Relaxed structures: Ta10Ge7

Films of Ta10Ge7 were cut with (10-10), (11-20) or (10-11) faces. Each has the bulk's composition, and bare surfaces. The in-plane lattice was held at the bulk's, and all atoms relaxed.

The (10-10) surface of Ta10Ge7 (P-31m), 13.4 Å film, relaxed in r2SCAN:
34
Lattice="7.7538 0 0 0 5.3846 0 0 0 24.9251" pbc="T T F"
Ge 5.456 1.255 6.377
Ge 2.298 4.129 6.377
Ta 0 0 7.005
Ta 0 2.692 6.977
Ta 2.794 1.601 7.303
Ta 4.96 3.784 7.303
Ge 3.877 0 8.962
Ge 0.848 1.308 9.138
Ta 5.901 1.515 9.135
Ta 1.852 3.869 9.135
Ge 6.906 4.076 9.138
Ta 2.885 1.464 10.834
Ta 4.868 3.921 10.834
Ta 0 0 11.364
Ta 0 2.692 11.353
Ge 5.403 1.329 11.757
Ge 2.351 4.056 11.757
Ge 1.526 1.329 13.168
Ge 6.228 4.056 13.168
Ta 3.877 0 13.561
Ta 3.877 2.692 13.573
Ta 6.762 1.464 14.091
Ta 0.992 3.921 14.091
Ge 4.725 1.308 15.787
Ta 2.025 1.515 15.79
Ta 5.729 3.869 15.79
Ge 3.029 4.076 15.787
Ge 0 0 15.963
Ta 6.671 1.601 17.622
Ta 1.083 3.784 17.622
Ta 3.877 0 17.92
Ta 3.877 2.692 17.948
Ge 1.579 1.255 18.549
Ge 6.175 4.129 18.549

The (10-10) surface of Ta10Ge7 (P-31m), 13.4 Å film, relaxed in PBEsol:
34
Lattice="7.7169 0 0 0 5.3612 0 0 0 24.9251" pbc="T T F"
Ge 5.409 1.225 6.416
Ge 2.308 4.136 6.416
Ta 0 0 7.022
Ta 0 2.681 7
Ta 2.77 1.61 7.33
Ta 4.947 3.751 7.33
Ge 3.858 0 8.965
Ge 0.841 1.294 9.154
Ta 5.875 1.513 9.159
Ta 1.842 3.848 9.159
Ge 6.876 4.068 9.154
Ta 2.874 1.456 10.836
Ta 4.843 3.905 10.836
Ta 0 0 11.37
Ta 0 2.681 11.358
Ge 5.378 1.32 11.761
Ge 2.339 4.041 11.761
Ge 1.519 1.32 13.164
Ge 6.198 4.041 13.164
Ta 3.858 0 13.555
Ta 3.858 2.681 13.567
Ta 6.732 1.456 14.089
Ta 0.985 3.905 14.089
Ge 4.699 1.294 15.771
Ta 2.017 1.513 15.766
Ta 5.7 3.848 15.766
Ge 3.018 4.068 15.771
Ge 0 0 15.96
Ta 6.629 1.61 17.595
Ta 1.088 3.751 17.595
Ta 3.858 0 17.903
Ta 3.858 2.681 17.925
Ge 1.55 1.225 18.509
Ge 6.166 4.136 18.509

The (11-20) surface of Ta10Ge7 (P-31m), 7.7 Å film, relaxed in r2SCAN:
34
Lattice="13.43 0 0 0 5.3846 0 0 0 20.5262" pbc="T T F"
Ge 3.934 1.39 6.759
Ge 9.496 1.39 6.759
Ta 0 4.049 6.894
Ge 0 1.356 7.333
Ta 4.58 3.898 7.471
Ta 8.85 3.898 7.471
Ge 6.715 0 7.706
Ta 2.175 5.383 8.306
Ta 11.254 5.383 8.306
Ta 2.087 2.741 8.397
Ta 11.343 2.741 8.397
Ta 5.032 1.521 9.182
Ta 8.398 1.521 9.182
Ge 0 4.202 9.417
Ge 3.987 4.076 9.938
Ge 9.443 4.076 9.938
Ta 6.715 3.84 10.045
Ta 0 1.545 10.481
Ge 2.728 1.308 10.588
Ge 10.702 1.308 10.588
Ge 6.715 1.182 11.109
Ta 1.683 3.864 11.344
Ta 11.747 3.864 11.344
Ta 4.628 2.644 12.129
Ta 8.802 2.644 12.129
Ta 4.539 0.002 12.22
Ta 8.89 0.002 12.22
Ge 0 0 12.82
Ta 2.135 1.486 13.055
Ta 11.295 1.486 13.055
Ge 6.715 4.028 13.193
Ta 6.715 1.336 13.632
Ge 2.781 3.994 13.767
Ge 10.649 3.994 13.767

The (11-20) surface of Ta10Ge7 (P-31m), 7.7 Å film, relaxed in PBEsol:
34
Lattice="13.3661 0 0 0 5.3612 0 0 0 20.5262" pbc="T T F"
Ge 3.927 1.355 6.775
Ge 9.439 1.355 6.775
Ta 0 4.019 6.901
Ge 0 1.339 7.352
Ta 4.572 3.878 7.486
Ta 8.794 3.878 7.486
Ge 6.683 0.035 7.707
Ta 2.165 5.343 8.315
Ta 11.201 5.343 8.315
Ta 2.083 2.717 8.402
Ta 11.283 2.717 8.402
Ta 5.004 1.517 9.194
Ta 8.362 1.517 9.194
Ge 0 4.17 9.418
Ge 3.975 4.068 9.942
Ge 9.391 4.068 9.942
Ta 6.683 3.846 10.044
Ta 0 1.515 10.482
Ge 2.708 1.293 10.585
Ge 10.658 1.293 10.585
Ge 6.683 1.192 11.108
Ta 1.679 3.844 11.332
Ta 11.687 3.844 11.332
Ta 4.6 2.644 12.124
Ta 8.766 2.644 12.124
Ta 4.518 0.018 12.211
Ta 8.848 0.018 12.211
Ge 0 5.327 12.819
Ta 2.111 1.484 13.04
Ta 11.255 1.484 13.04
Ge 6.683 4.022 13.174
Ta 6.683 1.342 13.625
Ge 2.756 4.006 13.751
Ge 10.61 4.006 13.751

The (10-11) surface of Ta10Ge7 (P-31m), 8.4 Å film, relaxed in r2SCAN:
34
Lattice="9.4401 -0.0006 0 -3.184 7.0699 0 0 0 21.037" pbc="T T F"
Ta -2.495 6.352 6.82
Ge 0.513 1.931 6.921
Ta 3.128 1.445 7.185
Ge 5.878 1.674 7.278
Ta 5.064 4.267 7.543
Ta -1.534 3.589 7.678
Ge -0.07 5.863 7.732
Ge 3.027 5.729 7.869
Ta 8.044 0.419 8.413
Ta 1.482 3.829 8.656
Ta 1.654 0.73 9.193
Ge 6.551 5.48 9.241
Ta 4.7 0.075 9.483
Ge 3.677 2.61 9.456
Ta 6.416 2.835 9.731
Ge -0.382 2.397 9.967
Ta 3.912 5.044 10.464
Ta -0.619 4.943 10.573
Ge 6.859 0.52 11.07
Ta 0.062 0.082 11.306
Ge 2.801 0.307 11.581
Ta 1.777 2.842 11.555
Ta 4.823 2.188 11.844
Ge 6.182 4.506 11.796
Ta 1.812 6.158 12.381
Ta 7.874 2.497 12.624
Ge 0.266 4.258 13.168
Ge 3.363 4.124 13.305
Ta 4.827 6.398 13.359
Ta -1.771 5.72 13.494
Ge 0.599 1.243 13.759
Ta 3.35 1.472 13.852
Ge 5.964 0.986 14.116
Ta 5.789 3.635 14.217

The (10-11) surface of Ta10Ge7 (P-31m), 8.4 Å film, relaxed in PBEsol:
34
Lattice="9.3964 0 0 -3.1688 7.0363 0 0 0 21.037" pbc="T T F"
Ta -2.491 6.302 6.831
Ge 0.5 1.911 6.922
Ta 3.115 1.464 7.19
Ge 5.85 1.635 7.308
Ta 5.029 4.22 7.568
Ta -1.527 3.575 7.695
Ge -0.063 5.839 7.744
Ge 3.008 5.709 7.878
Ta 8.017 0.412 8.427
Ta 1.482 3.795 8.645
Ta 1.65 0.73 9.186
Ge 6.518 5.45 9.247
Ta 4.674 0.065 9.508
Ge 3.666 2.593 9.468
Ta 6.381 2.815 9.742
Ge -0.381 2.388 9.967
Ta 3.887 5.017 10.472
Ta -0.608 4.923 10.565
Ge 6.829 0.515 11.07
Ta 0.067 0.089 11.295
Ta 1.774 2.838 11.529
Ge 2.781 0.31 11.569
Ge 6.157 4.49 11.79
Ta 4.798 2.174 11.851
Ta 1.797 6.145 12.392
Ta 7.827 2.491 12.61
Ge 0.271 4.231 13.159
Ge 3.342 4.101 13.293
Ta 4.806 6.365 13.342
Ta -1.75 5.72 13.469
Ge 0.598 1.269 13.729
Ta 3.333 1.44 13.847
Ge 5.948 0.992 14.115
Ta 5.77 3.638 14.206
